Relaxed structures from a DFT study of randomly placed C atoms on N sites in TaN (P-6m2); 5.9 per 100 lattice sites, or 12% of the N sites

They can include metastable forms, forms that only their symmetry keeps from distorting, and reference structures, such as a clean host or a free molecule. Many lattices were held, and may come from another functional. Learned potentials proposed many of the starting structures, and made any amorphous part.

A periodic cell (12 C, 90 N and 102 Ta atoms), relaxed in PBEsol with the lattice free:
204
Lattice="8.8026 0.0021 -8.6046 5.8693 10.1671 5.7349 7.3343 -7.6256 8.6051" pbc="T T T"
Ta 8.794 0.008 -5.737
Ta 10.26 2.547 -5.736
N 8.779 -1.683 -4.304
C 11.726 -1.685 -4.309
N 7.329 0.855 -4.303
N 10.251 0.87 -4.309
N 8.794 3.395 -4.303
N 11.715 3.395 -4.307
Ta 10.267 -2.54 -2.87
Ta 13.208 -2.543 -2.881
Ta 2.931 0.002 -2.864
Ta 5.866 0.006 -2.867
Ta 8.796 0.005 -2.868
Ta 11.732 0.005 -2.865
Ta 7.333 2.545 -2.866
Ta 10.259 2.551 -2.867
Ta 13.202 2.552 -2.869
Ta 8.799 5.085 -2.867
Ta 11.729 5.091 -2.869
Ta 13.196 7.631 -2.868
N 13.212 -4.258 -1.423
N 5.871 -1.684 -1.44
N 8.796 -1.683 -1.436
C 11.726 -1.696 -1.425
N 14.7 -1.701 -1.423
N 4.402 0.861 -1.436
N 7.333 0.852 -1.44
N 10.247 0.859 -1.438
C 13.214 0.856 -1.427
N 5.864 3.395 -1.439
N 8.797 3.396 -1.441
N 11.73 3.414 -1.437
N 14.671 3.395 -1.43
N 10.268 5.937 -1.44
N 13.184 5.938 -1.433
N 11.73 8.477 -1.435
N 14.653 8.496 -1.436
Ta 16.129 -7.621 0.001
Ta 11.74 -5.085 -0.002
Ta 14.668 -5.087 -0.001
Ta 7.341 -2.532 0.006
Ta 10.273 -2.542 -0.006
Ta 13.205 -2.544 -0.009
Ta 16.141 -2.545 -0.001
Ta 2.931 0.005 -0.003
Ta 5.867 0.005 0.002
Ta 8.804 0.009 0
Ta 11.743 -0.002 -0.012
Ta 14.676 -0.003 -0.007
Ta 4.399 2.544 0.002
Ta 7.336 2.546 0.006
Ta 13.21 2.542 -0.007
Ta 16.137 2.537 -0.003
Ta 10.268 2.55 0.006
Ta 5.867 5.083 0.002
Ta 8.801 5.087 0.005
Ta 11.731 5.091 0.001
Ta 14.671 5.089 -0.007
Ta 10.268 7.63 0.001
Ta 13.198 7.632 -0.001
Ta 16.131 7.632 -0.002
N 14.66 -6.775 1.436
N 10.289 -4.243 1.44
N 13.203 -4.243 1.44
N 16.131 -4.235 1.436
N 2.925 -1.672 1.426
N 5.878 -1.67 1.426
N 8.817 -1.674 1.434
N 11.746 -1.703 1.444
N 14.673 -1.699 1.445
N 17.602 -1.696 1.437
N 7.337 0.842 1.426
N 10.278 0.842 1.437
N 13.214 0.841 1.439
N 16.144 0.845 1.44
N 1.449 0.853 1.434
N 4.405 0.851 1.424
N 2.925 3.395 1.43
N 5.856 3.391 1.427
C 8.804 3.401 1.427
N 11.746 3.394 1.429
N 14.686 3.388 1.438
N 17.596 3.375 1.441
N 7.334 5.937 1.424
N 10.266 5.943 1.424
N 13.204 5.943 1.432
N 16.123 5.919 1.434
N 8.799 8.475 1.426
N 11.735 8.486 1.427
Ta 13.199 -7.622 2.87
Ta 8.812 -5.086 2.863
Ta 11.74 -5.085 2.868
Ta 14.666 -5.082 2.869
Ta 4.4 -2.538 2.882
Ta 7.349 -2.536 2.867
Ta 10.279 -2.542 2.866
Ta 13.205 -2.544 2.865
Ta 16.134 -2.541 2.868
Ta 19.067 -2.54 2.869
Ta 2.929 0.005 2.874
Ta 5.873 0.007 2.874
Ta 8.811 0.001 2.867
Ta 11.744 -0.005 2.864
Ta 14.673 -0.004 2.866
Ta 17.603 -0.002 2.868
Ta 4.398 2.549 2.874
Ta 7.34 2.547 2.869
Ta 10.275 2.544 2.868
Ta 13.211 2.54 2.87
Ta 16.142 2.537 2.866
Ta 19.071 2.539 2.866
Ta 5.866 5.082 2.874
Ta 8.802 5.087 2.866
Ta 11.739 5.084 2.875
Ta 14.669 5.081 2.867
Ta 17.606 5.08 2.86
Ta 7.332 7.629 2.873
Ta 10.267 7.634 2.873
Ta 13.202 7.633 2.868
N 11.738 -6.775 4.299
N 7.362 -4.249 4.311
N 10.278 -4.233 4.308
N 13.203 -4.236 4.304
C 5.886 -1.687 4.299
N 8.829 -1.701 4.306
N 11.743 -1.699 4.303
N 14.669 -1.699 4.303
N 17.597 -1.693 4.303
N 7.36 0.85 4.303
N 10.275 0.826 4.302
N 13.212 0.829 4.299
N 16.137 0.843 4.304
N 19.063 0.847 4.303
N 4.399 0.862 4.293
C 5.87 3.392 4.298
N 8.802 3.389 4.299
C 11.75 3.387 4.296
N 14.687 3.383 4.295
N 17.608 3.38 4.307
N 20.532 3.381 4.307
N 4.386 5.945 4.298
N 7.325 5.938 4.299
N 10.274 5.948 4.294
N 13.218 5.946 4.293
N 16.138 5.924 4.307
N 5.847 8.473 4.298
C 8.803 8.481 4.296
Ta 5.869 -5.092 5.728
Ta 8.806 -5.087 5.736
Ta 11.737 -5.081 5.738
Ta 7.346 -2.546 5.729
Ta 10.277 -2.544 5.737
Ta 13.202 -2.544 5.737
Ta 5.878 0.004 5.734
Ta 8.81 -0.01 5.736
Ta 11.74 -0.005 5.736
Ta 14.671 -0.007 5.736
Ta 17.6 0 5.737
Ta 7.337 2.546 5.728
Ta 10.277 2.534 5.734
Ta 13.206 2.538 5.735
Ta 16.143 2.539 5.736
Ta 19.068 2.541 5.735
Ta 5.867 5.09 5.736
Ta 8.8 5.087 5.741
Ta 11.743 5.083 5.741
Ta 14.675 5.083 5.739
Ta 7.333 7.633 5.736
Ta 10.265 7.634 5.734
N 8.792 -6.769 7.171
N 7.336 -4.242 7.181
N 10.268 -4.237 7.172
N 8.812 -1.697 7.177
N 11.737 -1.7 7.172
N 14.661 -1.697 7.166
N 7.355 0.837 7.176
N 10.272 0.826 7.175
N 13.208 0.828 7.173
N 16.135 0.844 7.169
N 8.803 3.38 7.173
C 11.735 3.371 7.172
N 14.693 3.381 7.174
N 17.605 3.388 7.171
C 7.337 5.931 7.169
N 10.262 5.927 7.163
C 13.222 5.94 7.167
Ta 8.797 -5.083 8.605
Ta 10.268 -2.544 8.607
Ta 8.806 -0.006 8.605
Ta 11.737 -0.007 8.604
Ta 14.667 -0.003 8.606
Ta 10.271 2.531 8.598
Ta 13.204 2.535 8.599
Ta 16.139 2.538 8.605
Ta 8.801 5.077 8.601
Ta 11.745 5.077 8.596
N 11.726 -1.698 10.035
N 10.269 0.836 10.044
N 13.193 0.842 10.038
N 11.744 3.368 10.047
N 14.666 3.386 10.042
C 10.268 5.916 10.042
Ta 11.728 -0.001 11.472
Ta 13.201 2.535 11.471

A periodic cell (12 C, 90 N and 102 Ta atoms), relaxed in PBEsol with the lattice free:
204
Lattice="5.8663 -10.1633 2.867 5.8678 0.001 -11.4677 10.2708 7.6253 5.7342" pbc="T T T"
N 7.331 0.844 -10.037
Ta 10.27 -7.628 -8.601
Ta 8.806 -5.08 -8.6
Ta 7.332 -2.535 -8.601
Ta 10.268 -2.538 -8.6
Ta 5.866 0.001 -8.601
Ta 8.796 0.003 -8.601
Ta 10.264 2.539 -8.601
N 8.805 -6.797 -7.168
N 11.739 -6.803 -7.165
N 7.334 -4.227 -7.173
C 10.267 -4.234 -7.169
N 13.227 -4.231 -7.165
N 5.864 -1.675 -7.172
N 8.784 -1.677 -7.176
N 11.748 -1.668 -7.172
N 7.324 0.846 -7.172
N 10.27 0.85 -7.175
N 13.202 0.855 -7.173
N 11.727 3.38 -7.17
Ta 10.269 -7.628 -5.734
Ta 13.201 -7.631 -5.734
Ta 8.808 -5.08 -5.735
Ta 11.735 -5.087 -5.735
Ta 14.671 -5.08 -5.734
Ta 7.332 -2.534 -5.73
Ta 10.266 -2.537 -5.73
Ta 13.212 -2.535 -5.728
Ta 16.142 -2.537 -5.727
Ta 5.865 0.002 -5.733
Ta 8.797 0.005 -5.729
Ta 11.742 0.006 -5.733
Ta 14.675 0.004 -5.728
Ta 7.33 2.54 -5.734
Ta 10.269 2.54 -5.733
Ta 13.204 2.548 -5.734
Ta 16.138 2.549 -5.734
Ta 11.739 5.082 -5.738
Ta 14.67 5.087 -5.738
N 10.265 -9.319 -4.299
N 8.8 -6.792 -4.296
N 11.738 -6.799 -4.3
N 14.663 -6.783 -4.305
N 7.322 -4.231 -4.293
C 10.271 -4.24 -4.298
N 13.212 -4.241 -4.303
N 16.136 -4.239 -4.305
C 19.068 -4.233 -4.301
N 5.86 -1.687 -4.296
C 8.794 -1.684 -4.302
N 11.742 -1.686 -4.306
C 14.682 -1.689 -4.302
N 17.615 -1.684 -4.299
N 4.396 0.844 -4.299
N 19.073 0.837 -4.304
N 7.321 0.86 -4.304
N 10.275 0.855 -4.312
N 13.208 0.858 -4.314
N 16.145 0.858 -4.304
N 8.794 3.382 -4.309
N 11.739 3.391 -4.312
N 14.672 3.396 -4.308
N 17.596 3.405 -4.31
N 13.203 5.934 -4.303
N 16.143 5.94 -4.303
Ta 8.799 -10.161 -2.866
Ta 7.336 -7.627 -2.866
Ta 10.263 -7.629 -2.867
Ta 5.866 -5.081 -2.866
Ta 8.8 -5.081 -2.872
Ta 11.733 -5.088 -2.867
Ta 14.666 -5.081 -2.862
Ta 4.399 -2.535 -2.866
Ta 7.333 -2.537 -2.871
Ta 10.266 -2.539 -2.877
Ta 13.211 -2.541 -2.867
Ta 16.139 -2.54 -2.871
Ta 19.074 -2.542 -2.871
Ta 2.93 -0.001 -2.866
Ta 5.862 0.001 -2.867
Ta 8.796 0.004 -2.867
Ta 11.737 0.007 -2.862
Ta 14.68 0.002 -2.871
Ta 17.608 -0.002 -2.866
Ta 7.325 2.544 -2.867
Ta 10.266 2.544 -2.858
Ta 13.203 2.548 -2.858
Ta 16.14 2.552 -2.861
Ta 11.738 5.086 -2.862
Ta 14.671 5.087 -2.863
N 5.875 -6.782 -1.435
N 8.8 -6.789 -1.432
N 11.721 -6.79 -1.429
N 4.404 -4.225 -1.439
N 7.338 -4.23 -1.434
N 10.259 -4.237 -1.426
C 13.204 -4.236 -1.426
N 16.134 -4.234 -1.429
N 2.927 -1.688 -1.437
N 5.863 -1.683 -1.436
N 8.797 -1.698 -1.427
N 11.748 -1.687 -1.425
N 14.679 -1.688 -1.429
N 17.605 -1.691 -1.424
N 20.543 -1.697 -1.43
N 4.395 0.847 -1.433
N 7.315 0.849 -1.43
C 10.265 0.848 -1.433
N 13.214 0.836 -1.435
N 16.16 0.848 -1.432
N 8.778 3.393 -1.429
C 11.725 3.401 -1.436
C 14.684 3.397 -1.436
N 13.201 5.951 -1.432
Ta 7.334 -7.628 0.001
Ta 10.264 -7.629 0.001
Ta 5.87 -5.079 0.008
Ta 8.801 -5.082 0.005
Ta 11.735 -5.081 -0.005
Ta 14.663 -5.078 -0.005
Ta 4.4 -2.539 0.005
Ta 7.336 -2.54 0.005
Ta 10.27 -2.541 -0.001
Ta 13.205 -2.542 -0.004
Ta 16.136 -2.54 0
Ta 19.071 -2.537 0
Ta 2.929 0.001 -0.001
Ta 5.863 0.005 0
Ta 8.8 0.002 -0.005
Ta 11.737 0.002 -0.001
Ta 14.678 0.004 0.005
Ta 17.611 -0.005 0.001
Ta 4.4 2.538 0
Ta 7.329 2.542 0
Ta 10.263 2.545 -0.01
Ta 13.204 2.548 -0.004
Ta 16.137 2.546 -0.005
Ta 11.733 5.089 -0.004
Ta 14.669 5.089 -0.004
N 7.332 -9.321 1.433
N 5.87 -6.799 1.43
N 8.805 -6.788 1.434
N 11.729 -6.782 1.438
C 4.394 -4.231 1.427
C 7.349 -4.23 1.432
N 10.277 -4.233 1.44
N 13.199 -4.235 1.441
N 16.131 -4.22 1.44
N 2.924 -1.679 1.428
N 5.874 -1.671 1.43
N 8.813 -1.684 1.44
N 11.728 -1.704 1.444
N 14.683 -1.701 1.441
N 17.605 -1.694 1.436
N 4.396 0.849 1.432
N 10.264 0.847 1.445
C 13.212 0.847 1.444
N 16.151 0.842 1.439
N 7.331 0.857 1.438
N 5.864 3.383 1.43
N 8.788 3.39 1.437
N 11.734 3.407 1.448
N 14.679 3.409 1.444
N 10.262 5.936 1.435
N 13.201 5.937 1.443
Ta 7.334 -7.631 2.866
Ta 5.87 -5.083 2.864
Ta 8.806 -5.081 2.864
Ta 11.735 -5.081 2.868
Ta 14.663 -5.078 2.867
Ta 7.341 -2.538 2.865
Ta 10.27 -2.54 2.869
Ta 13.203 -2.541 2.868
Ta 16.136 -2.54 2.869
Ta 5.87 0.009 2.867
Ta 8.805 0.007 2.868
Ta 11.742 0.003 2.863
Ta 14.673 0.001 2.864
Ta 7.334 2.544 2.867
Ta 10.271 2.544 2.866
Ta 13.207 2.546 2.863
Ta 8.798 5.083 2.87
Ta 11.734 5.088 2.867
N 8.797 -6.785 4.303
N 10.27 -4.231 4.298
N 13.199 -4.236 4.296
N 8.815 -1.686 4.299
N 11.743 -1.692 4.299
N 14.675 -1.699 4.302
N 17.604 -1.696 4.302
N 13.212 0.846 4.305
N 10.277 0.856 4.302
N 8.806 3.385 4.299
N 11.73 3.4 4.301
N 10.275 5.932 4.299
Ta 11.736 -5.083 5.738
Ta 13.207 -2.542 5.739
Ta 16.135 -2.541 5.734
Ta 11.74 0.003 5.735
Ta 14.674 0 5.734
Ta 13.205 2.547 5.739
Ta 11.738 5.088 5.734
Ta 10.269 7.622 5.733
N 14.677 -1.689 7.167

A periodic cell (12 C, 90 N and 102 Ta atoms), relaxed in PBEsol with the lattice free:
204
Lattice="-7.3388 7.6268 5.733 -10.268 -7.6208 -2.8664 1.4699 -7.6248 11.466" pbc="T T T"
N -8.795 -6.779 -1.438
Ta -10.271 -7.619 0.005
Ta -11.734 -5.075 -0.001
Ta -8.805 -5.078 -0.005
Ta -5.866 -5.077 -0.001
Ta -7.337 -2.536 -0.001
Ta -4.402 -2.536 -0.004
Ta 0 0.001 0.001
N -10.26 -9.309 1.436
C -11.733 -6.776 1.437
N -8.802 -6.781 1.439
N -13.198 -4.216 1.436
N -10.261 -4.228 1.436
N -7.342 -4.221 1.437
N -4.401 -4.219 1.437
N -14.666 -1.678 1.432
N -11.745 -1.685 1.431
N -8.797 -1.696 1.426
N -5.874 -1.69 1.429
N -2.933 -1.695 1.431
N -1.471 0.836 1.43
N -4.405 0.856 1.42
Ta -8.798 -10.168 2.862
Ta -10.27 -7.618 2.862
Ta -7.328 -7.619 2.861
Ta -11.734 -5.08 2.861
Ta -8.801 -5.08 2.866
Ta -5.871 -5.082 2.861
Ta -2.935 -5.081 2.871
Ta -13.206 -2.535 2.866
Ta -10.271 -2.539 2.87
Ta -7.338 -2.538 2.871
Ta -4.4 -2.541 2.867
Ta -1.467 -2.542 2.873
Ta -14.67 0.002 2.867
Ta -11.741 0.003 2.867
Ta -8.805 -0.004 2.875
Ta -5.873 0.002 2.871
Ta -2.933 0.001 2.872
Ta -7.331 2.545 2.875
Ta -4.404 2.547 2.872
N -8.793 -11.852 4.303
N -10.275 -9.317 4.31
N -7.318 -9.318 4.303
N -11.736 -6.773 4.307
N -8.801 -6.767 4.309
N -5.867 -6.775 4.307
N -13.199 -4.222 4.304
N -10.27 -4.242 4.305
N -7.336 -4.243 4.305
N -4.407 -4.236 4.307
C -1.473 -4.237 4.303
N -14.656 -1.693 4.296
N -11.747 -1.696 4.296
C -8.808 -1.703 4.301
N -5.856 -1.702 4.301
N -2.944 -1.692 4.301
N -13.21 0.844 4.293
C -7.337 0.849 4.299
N -4.398 0.841 4.3
N -10.279 0.852 4.295
C -11.734 3.392 4.299
N -8.811 3.395 4.304
C -5.864 3.401 4.298
Ta -8.799 -10.163 5.737
Ta -5.866 -10.162 5.733
Ta -10.269 -7.62 5.732
Ta -7.332 -7.621 5.732
Ta -4.401 -7.625 5.733
Ta -14.666 -5.076 5.737
Ta -11.734 -5.081 5.733
Ta -8.802 -5.082 5.733
Ta -5.871 -5.084 5.733
Ta -2.936 -5.078 5.729
Ta -16.136 -2.543 5.739
Ta -13.203 -2.537 5.734
Ta -10.27 -2.545 5.729
Ta -7.336 -2.543 5.729
Ta -4.4 -2.543 5.734
Ta -1.468 -2.541 5.729
Ta -14.667 0.003 5.738
Ta -11.741 0.003 5.738
Ta -8.801 -0.006 5.724
Ta -5.871 0 5.728
Ta -2.933 0.003 5.728
Ta -10.277 2.548 5.728
Ta -7.331 2.547 5.725
Ta -4.401 2.546 5.728
Ta -8.808 5.088 5.734
Ta -5.869 5.089 5.729
C -8.799 -11.856 7.161
N -10.278 -9.304 7.162
N -7.326 -9.305 7.162
N -4.413 -9.314 7.162
N -11.736 -6.773 7.167
N -8.8 -6.782 7.162
N -5.869 -6.779 7.163
N -2.936 -6.771 7.171
N -13.19 -4.232 7.168
N -10.269 -4.237 7.167
N -7.338 -4.244 7.164
N -4.404 -4.226 7.167
N -1.473 -4.226 7.174
N -14.668 -1.689 7.168
N -11.733 -1.696 7.172
N -8.806 -1.702 7.173
N -5.864 -1.696 7.172
N -2.939 -1.695 7.176
C -13.202 0.85 7.17
N -10.269 0.843 7.175
N -7.327 0.834 7.175
N -4.404 0.849 7.175
N -8.813 3.405 7.168
N -5.858 3.396 7.167
N -7.344 5.928 7.159
Ta -10.265 -12.701 8.6
Ta -7.335 -12.701 8.6
Ta -11.735 -10.159 8.599
Ta -8.801 -10.163 8.599
Ta -5.869 -10.161 8.599
Ta -13.202 -7.621 8.599
Ta -10.272 -7.621 8.598
Ta -7.333 -7.62 8.599
Ta -4.4 -7.621 8.599
Ta -1.464 -7.626 8.595
Ta -14.666 -5.077 8.596
Ta -11.735 -5.079 8.599
Ta -8.801 -5.085 8.604
Ta -5.87 -5.081 8.604
Ta -2.935 -5.077 8.599
Ta 0.004 -5.079 8.604
Ta -13.201 -2.536 8.599
Ta -10.268 -2.541 8.6
Ta -7.336 -2.544 8.604
Ta -4.403 -2.539 8.6
Ta -1.47 -2.539 8.599
Ta -11.74 0.002 8.595
Ta -8.803 0 8.6
Ta -5.864 0 8.6
Ta -2.935 0 8.599
Ta -7.336 2.544 8.608
C -8.795 -11.854 10.035
N -5.866 -11.853 10.032
N -13.196 -9.31 10.027
N -10.277 -9.304 10.034
N -7.324 -9.306 10.034
N -4.404 -9.302 10.034
N -1.461 -9.308 10.038
N -14.671 -6.781 10.032
N -11.737 -6.773 10.031
N -8.809 -6.785 10.03
N -5.862 -6.782 10.03
N -2.938 -6.774 10.034
N 0.004 -6.789 10.032
N -13.197 -4.222 10.031
N -10.278 -4.24 10.027
C -7.338 -4.241 10.028
N -4.393 -4.234 10.031
N -1.478 -4.229 10.028
N -11.741 -1.69 10.033
N -8.807 -1.687 10.027
N -5.861 -1.684 10.03
N -2.935 -1.691 10.033
N -10.281 0.847 10.035
N -7.329 0.832 10.031
N -4.391 0.842 10.034
C -5.858 3.388 10.035
Ta -11.736 -10.157 11.465
Ta -8.798 -10.161 11.461
Ta -13.201 -7.619 11.466
Ta -10.271 -7.622 11.466
Ta -7.334 -7.62 11.466
Ta -4.4 -7.621 11.466
Ta -1.466 -7.624 11.466
Ta -14.672 -5.076 11.47
Ta -11.738 -5.079 11.466
Ta -8.803 -5.08 11.462
Ta -5.869 -5.082 11.462
Ta -2.935 -5.077 11.466
Ta -10.27 -2.538 11.47
Ta -7.335 -2.541 11.466
Ta -4.398 -2.539 11.465
Ta -8.806 0 11.471
Ta -5.866 0 11.466
Ta -7.334 2.546 11.459
N -14.664 -6.784 12.894
N -11.734 -6.778 12.893
N -8.812 -6.781 12.89
N -5.862 -6.786 12.887
N -13.194 -4.221 12.89
N -10.28 -4.236 12.895
N -7.335 -4.235 12.893
N -4.392 -4.227 12.891
N -1.479 -4.223 12.894
C -8.804 -1.692 12.898
N -5.857 -1.694 12.898
N -7.328 0.844 12.903
Ta -11.733 -5.078 14.338
Ta -8.808 -5.077 14.337
Ta -10.273 -2.536 14.333
Ta -7.338 -2.537 14.328
Ta -4.396 -2.536 14.337
Ta -5.869 0.001 14.333
N -5.868 -1.679 15.769
